Relaxed point defects in GeCo3Fe2 (P-3m1)

Each is one defect in a periodic cell, named by the atoms that it adds and removes. Nearby atoms may have rearranged, and its site needn't be the most stable one. Unless it was free, the lattice is the bulk crystal's, which may come from another functional.

One Fe vacancy (Co36Fe23Ge12, net moment 126 μB), relaxed in r2SCAN:
71
Lattice="8.0507 0 -4.9574 -4.0253 6.9721 -4.9574 4.0253 6.9721 4.9574" pbc="T T T"
Ge 4.019 6.979 -9.902
Co 6.035 3.482 -7.426
Co 4.023 6.913 -7.449
Co 0.023 6.994 -7.414
Fe 4.017 4.637 -6.594
Fe 2.131 8.205 -6.591
Fe 5.917 8.201 -6.591
Co 2.017 5.826 -5.803
Co 6.024 5.821 -5.806
Ge 2.011 3.495 -4.956
Ge 4.022 7.058 -4.982
Ge 2.089 10.418 -4.982
Ge 5.965 10.413 -4.982
Ge 6.047 3.488 -4.944
Ge -0.001 6.983 -4.942
Ge 8.042 6.966 -4.942
Co 6.048 1.172 -4.083
Co -0.005 4.646 -4.087
Co 8.054 4.634 -4.083
Co 4.014 4.679 -4.106
Co -2.026 8.138 -4.083
Co 1.993 8.125 -4.077
Co 6.056 8.122 -4.077
Co 4.027 11.642 -4.077
Co 8.029 11.595 -4.106
Fe 4.025 9.296 -3.389
Fe 4.031 2.33 -3.304
Fe -2.021 5.811 -3.304
Fe 2.001 5.815 -3.304
Fe 6.044 5.806 -3.305
Fe -0.007 9.294 -3.305
Fe 8.053 9.284 -3.304
Fe 6.039 12.789 -3.305
Co 8.051 2.324 -3.065
Co 2.011 3.49 -2.469
Co 5.988 3.517 -2.491
Co 8.058 6.942 -2.457
Co -0.03 6.981 -2.457
Co 4.023 6.98 -2.48
Co 2.021 10.456 -2.48
Co 6.032 10.452 -2.48
Fe 2.019 1.171 -1.619
Fe 8.053 4.51 -1.634
Fe -0.011 4.649 -1.619
Fe 4.02 4.66 -1.637
Fe 2.003 8.137 -1.633
Fe 6.04 8.125 -1.633
Fe 10.068 8.125 -1.619
Fe 0.013 11.619 -1.637
Fe 4.032 11.627 -1.633
Co 4.025 9.296 -0.871
Co 0 2.324 -0.827
Co 4.042 2.331 -0.848
Co 2.007 5.814 -0.846
Co 6.05 5.799 -0.846
Co 10.061 5.792 -0.848
Co -0.016 9.292 -0.846
Co 8.05 9.289 -0.846
Co 2.019 12.785 -0.846
Ge 2.01 3.478 0.013
Ge 4.034 6.97 0.001
Ge 8.06 6.967 0.015
Ge 2.006 10.452 0.001
Co 4.058 4.642 0.852
Co 2.017 8.131 0.871
Co 6.039 8.14 0.871
Fe 2.015 5.802 1.653
Fe 6.048 5.818 1.654
Fe 4.025 9.296 1.665
Co 2.064 3.514 2.466
Co 4.03 6.972 2.489

One Ge vacancy (Co36Fe24Ge11, net moment 130 μB), relaxed in r2SCAN:
71
Lattice="8.0507 0 -4.9574 -4.0253 6.9721 -4.9574 4.0253 6.9721 4.9574" pbc="T T T"
Co 4.034 6.986 -7.414
Fe 4.034 4.648 -6.656
Fe 2.029 8.124 -6.606
Fe 6.04 8.121 -6.607
Co 2.032 5.803 -5.822
Co 6.038 5.8 -5.822
Co 4.052 9.308 -5.803
Ge 6.044 3.476 -4.958
Ge 0.016 6.961 -4.964
Ge 4.037 6.971 -4.946
Ge 2.025 10.457 -4.949
Ge 6.121 10.497 -4.929
Co 8.06 13.806 -4.902
Co 6.066 1.141 -4.101
Co -0.013 4.635 -4.105
Co 4.029 4.64 -4.101
Co 8.056 4.641 -4.104
Co -2.018 8.108 -4.102
Co 2.017 8.129 -4.098
Co 6.048 8.143 -4.099
Co 4.051 11.615 -4.108
Fe -2.12 5.774 -3.378
Fe 6.163 12.751 -3.38
Fe 4.032 2.311 -3.316
Fe 8.065 2.297 -3.333
Fe 2.008 5.796 -3.322
Fe 6.043 5.81 -3.322
Fe 0.003 9.295 -3.308
Fe 4.026 9.298 -3.31
Fe 8.06 9.367 -3.337
Co -2.001 3.471 -2.465
Co 2.016 3.475 -2.474
Co 6.043 3.478 -2.481
Co -0.014 6.95 -2.494
Co 4.028 6.966 -2.476
Co 8.05 6.99 -2.489
Co 6.043 10.447 -2.469
Co -2.002 10.456 -2.466
Co 2.015 10.456 -2.463
Co 4.06 13.93 -2.492
Fe -0.006 4.639 -1.651
Fe 8.049 4.64 -1.651
Fe 4.052 11.618 -1.653
Fe 2.006 1.139 -1.622
Fe 4.03 4.639 -1.64
Fe 2.011 8.124 -1.644
Fe 6.041 8.134 -1.642
Fe 10.088 8.119 -1.622
Fe 0.006 11.651 -1.526
Co 4.035 2.318 -0.855
Co 2.015 5.798 -0.86
Co 6.038 5.807 -0.86
Co 10.041 5.821 -0.882
Co 0.005 9.264 -0.87
Co 8.055 9.295 -0.859
Co 2.051 12.787 -0.881
Co 0.012 2.286 -0.846
Co 4.007 9.299 -0.847
Ge 2.022 3.474 0.011
Ge 0 6.964 -0.006
Ge 4.023 6.968 0.009
Ge 8.054 6.971 -0.003
Ge 1.941 10.492 0.033
Ge 6.036 10.454 0.002
Co 4.033 4.643 0.884
Co 2.011 8.136 0.858
Co 6.042 8.126 0.86
Fe 2.021 5.809 1.649
Fe 6.05 5.801 1.649
Fe 4.029 9.278 1.653
Co 4.033 6.955 2.508
